Relaxed structures: amorphous Y76Sr24 oxide

A learned potential made each cell by melting and quenching, and DFT then relaxed it at 0 K.

A cell of the glass, with its volume free (O58Sr10Y32), relaxed in r2SCAN+rVV10:
100
Lattice="11.6929 0 0 0 11.6929 0 0 0 11.6929" pbc="T T T"
Y 5.522 4.737 0.198
O 9.31 2.368 0.305
O 6.498 0.198 0.514
Y 3.48 7.529 0.483
O 5.729 7.402 0.578
Y 5.96 9.784 0.626
O 3.706 9.692 0.866
Sr 3.136 1.79 1.027
O 11.221 8.807 1.176
O 1.771 6.347 1.268
Y 11.393 2.574 1.406
O 3.881 4.035 1.523
Y 11.236 6.621 1.479
Y 8.225 0.875 1.625
Y 0.678 10.673 1.593
O 10.598 4.602 1.747
O 10.184 11.347 1.666
Y 8.452 4.331 1.781
O 8.774 6.995 1.965
Y 9.149 9.337 1.969
O 1.125 1.016 2.246
O 6.406 5.039 2.241
O 7.41 2.594 2.557
O 6.866 9.315 2.556
Y 6.28 7.105 2.716
Y 2.729 5.182 2.927
O 1.131 3.675 3.023
O 3.916 1.126 3.311
O 4.14 6.91 3.326
O 10.25 2.363 3.374
Sr 5.326 3.182 3.437
O 1.741 10.084 3.481
O 11.247 6.501 3.726
O 8.147 0.218 3.845
Y 3.709 10.743 3.95
Y 1.979 1.971 4.106
Y 11.038 4.337 4.111
O 9.554 9.113 4.132
Sr 10.594 11.65 4.34
Y 8.399 2.304 4.508
Y 9.165 6.983 4.523
O 8.8 4.65 4.552
Sr 0.754 8.3 4.731
O 3.245 3.82 4.771
Sr 7.319 9.897 4.848
O 6.868 6.945 4.935
O 4.933 9.489 5.327
O 0.586 1.271 5.543
Y 4.576 7.27 5.609
O 6.667 2.771 5.851
O 3.327 11.671 5.92
O 2.402 7.025 6.045
O 11.578 10.093 6.082
O 0.062 4.39 6.195
O 9.441 1.523 6.29
Y 7.132 4.911 6.288
Sr 4.372 2.204 6.618
O 9.616 7.221 6.588
Y 2.169 4.772 6.662
O 5.055 5.428 6.82
Y 1.328 11.401 6.911
Y 11.194 2.45 7.199
Y 10.099 9.2 7.329
O 7.911 10.345 7.277
Y 7.674 0.846 7.353
Y 4.629 10.301 7.413
O 2.27 2.809 7.566
O 4.548 8.025 7.809
O 5.559 0.581 7.913
Sr 10.726 5.825 8.281
Y 2.229 7.776 8.254
O 2.647 10.155 8.303
O 0.105 0.711 8.407
O 7.406 4.837 8.393
O 0.08 8.204 8.381
O 1.573 5.711 8.54
Y 5.629 6.356 8.834
O 10.185 3.413 8.908
O 7.994 1.059 9.438
O 7.343 7.619 9.41
Y 7.613 9.723 9.461
O 9.852 9.903 9.471
Sr 1.817 1.789 9.607
Y 8.248 3.391 9.983
O 5.458 10.22 9.988
Y 5.775 0.918 10.238
Sr 10.314 0.489 10.28
O 4.198 5.895 10.527
O 2.161 8.193 10.507
Y 11.525 8.811 10.489
Y 3.027 10.352 10.513
O 3.632 0.743 10.641
O 5.998 3.031 10.639
Sr 1.817 5.08 10.794
O 10.509 6.835 10.935
O 0.901 10.836 11.101
Y 8.312 7.079 11.303
O 1.201 2.9 11.542
O 7.782 4.99 11.468
O 8.071 9.296 11.645

A cell of the glass, with its volume free (O58Sr10Y32), relaxed in r2SCAN+rVV10:
100
Lattice="11.7055 0 0 0 11.7055 0 0 0 11.7055" pbc="T T T"
O 0.766 2.965 0.38
O 5.656 4.072 0.357
Y 7.639 11.406 0.35
O 3.888 0.95 0.7
O 9.572 2.617 0.723
O 10.564 5.717 0.725
Y 8.945 8.203 0.828
O 11.099 8.451 0.796
O 0.554 0.069 1.13
O 6.692 1.511 1.129
Sr 5.537 8.386 1.27
Sr 2.859 10.325 1.461
Y 4.06 5.04 1.564
Y 2.051 1.775 1.686
Y 10.917 3.903 1.824
O 9.176 10.415 1.785
Sr 7.396 3.54 2.035
Y 0.559 6.8 2.02
O 6.158 10.714 2.066
Y 11.363 10.12 2.194
O 7.659 8.023 2.497
Y 5.185 0.914 2.675
O 3.328 3.287 2.729
O 2.39 5.891 2.773
Sr 10.118 1.206 2.881
O 1.001 8.62 3.149
O 3.983 8.854 3.079
O 5.246 5.77 3.154
O 3.157 0.123 3.338
O 0.612 2.332 3.304
O 9.33 3.432 3.477
O 11.494 5.271 3.483
Y 7.682 10.127 3.536
O 6.056 2.586 3.806
Y 1.597 4.167 4.234
Y 3.626 6.972 4.151
O 11.575 10.943 4.207
O 8.731 0.159 4.322
Sr 7.139 6.81 4.489
Y 1.576 0.819 4.887
Y 4.17 10.078 4.89
Y 4.681 3.811 4.987
O 6.085 11.163 5.078
Y 10.039 4.467 5.229
Y 1.015 9.001 5.359
O 8.71 9.146 5.352
Sr 7.323 1.587 5.585
O 2.959 2.435 5.605
O 2.935 5.322 5.567
O 5.779 8.467 5.584
O 3.072 8.189 5.924
O 2.326 10.764 5.919
Y 10.135 11.252 5.894
O 5.711 5.579 6.004
O 0.235 4.085 6.099
O 8.73 5.983 6.149
O 0.15 7.075 6.128
O 11.602 1.054 6.299
Y 9.883 7.809 6.676
O 8.913 3.16 6.809
Y 7.095 9.917 6.755
O 5.61 2.971 6.878
O 11.232 9.676 6.967
Y 4.774 7.194 7.181
Y 7.206 4.541 7.348
Y 1.382 5.609 7.279
O 8.38 0.028 7.41
Y 3.628 2.327 7.814
Y 11.472 2.555 7.789
O 8.605 8.849 8.133
O 1.742 3.372 8.207
Sr 1.647 10.75 8.271
O 5.663 9.137 8.388
O 3.72 0.296 8.646
O 6.412 6.269 8.639
O 3.338 6.295 8.735
Y 8.237 1.55 9.058
O 11.672 5.54 9.106
O 0.133 0.558 9.236
Sr 10.343 10.238 9.259
O 10.098 2.655 9.514
O 7.159 3.576 9.483
Y 7.338 8.003 9.56
O 0.964 8.679 9.702
Y 4.959 10.703 9.743
O 4.034 3.315 9.839
Y 5.28 5.049 10.078
O 6.482 0.476 10.18
Sr 1.766 4.285 10.36
Y 2.886 7.674 10.416
Sr 9.274 4.568 10.531
O 9.101 7.17 10.542
O 9.237 0.161 10.607
Y 11.41 7.102 10.584
Y 11.043 1.377 11.094
Y 5.311 2.078 11.191
O 3.902 9.472 11.16
O 7.277 9.261 11.356
O 4.526 6.539 11.534
O 1.568 6.494 11.678

A cell of the glass, with its volume free (O58Sr10Y32), relaxed in r2SCAN+rVV10:
100
Lattice="11.6854 0 0 0 11.6854 0 0 0 11.6854" pbc="T T T"
O 5.114 9.999 0.072
Y 2.798 10.322 0.367
Y 0.641 7.692 0.529
Y 9.61 1.839 0.628
O 5.224 2.311 0.811
O 11.558 3.084 0.816
O 6.511 6.258 0.821
Y 8.528 10.503 0.754
O 10.396 8.754 1.313
O 1.356 0.387 1.369
O 1.943 6.05 1.42
O 8.115 3.171 1.515
Y 11.484 10.605 1.726
O 6.672 0.064 1.848
O 10.617 5.817 1.915
O 4.575 8.036 2.003
Sr 3.125 1.895 2.052
O 1.59 8.999 2.228
O 7.566 9.164 2.28
Y 5.442 10.007 2.289
O 9.595 0.078 2.398
Y 0.709 4.642 2.391
O 3.668 11.216 2.432
Y 6.502 2.172 2.58
Y 8.911 4.702 2.892
Y 2.858 7.259 2.988
Sr 6.419 6.935 3.069
O 1.512 2.973 3.595
Sr 10.574 7.763 3.63
Y 2.18 10.485 3.915
Y 8.076 10.686 3.869
Sr 11.345 1.487 4.029
O 4.546 2.51 4.025
O 7.034 3.97 3.978
O 8.563 6.471 4.089
O 1.224 6.079 4.237
O 0.03 10.691 4.175
O 9.903 3.447 4.331
O 7.395 1.023 4.441
O 4.418 6.278 4.487
O 5.844 10.287 4.488
O 2.93 8.698 4.904
Y 5.169 0.653 5.117
O 2.837 0.412 5.247
O 8.941 9.279 5.191
Y 5.332 4.407 5.315
Y 2.539 2.558 5.527
Y 8.098 2.679 5.55
Sr 11.384 4.81 5.787
Y 2.618 6.587 5.94
O 10.618 7.147 6.129
Y 8.333 7.345 6.127
Y 4.762 9.322 6.168
O 0.514 2.489 6.279
O 6.014 2.383 6.398
O 3.355 4.504 6.402
Sr 10.821 9.872 6.459
O 6.761 5.435 6.812
O 6.497 8.401 7.013
O 4.76 11.307 7.031
O 9.089 2.224 7.414
O 3.692 7.885 7.552
O 1.443 5.986 7.724
O 3.278 2.183 7.887
Y 5.331 1.516 8.23
Y 11.202 2.36 8.199
Y 5.513 6.723 8.187
Sr 2.486 11.588 8.182
O 10.66 4.624 8.252
Y 10.932 6.872 8.286
O 8.876 7.535 8.288
O 9.32 10.817 8.288
O 0.45 8.86 8.424
Y 2.637 4.219 8.574
Sr 8.282 4.389 8.568
Y 7.589 9.392 8.847
O 0.313 0.396 9.034
Y 8.398 0.994 9.237
Y 2.189 7.538 9.209
O 6.486 11.497 9.263
O 6.711 2.642 9.461
O 3.923 5.78 9.489
O 1.056 3.209 9.757
O 6.343 7.758 9.852
Y 10.905 10.24 9.859
O 10.007 2.39 10.171
O 0.199 6.576 10.37
O 3.047 0.359 10.646
O 8.868 9.408 10.629
Y 11.007 4.462 10.703
O 8.926 5.051 10.751
Y 0.895 1.282 11.026
O 2.872 8.183 11.143
Y 5.744 0.435 11.373
O 7.957 0.699 11.378
O 0.772 9.767 11.357
Sr 6.625 4.093 11.462
Y 4.972 7.626 11.539
O 10.617 11.668 11.578
Sr 8.645 7.197 11.679
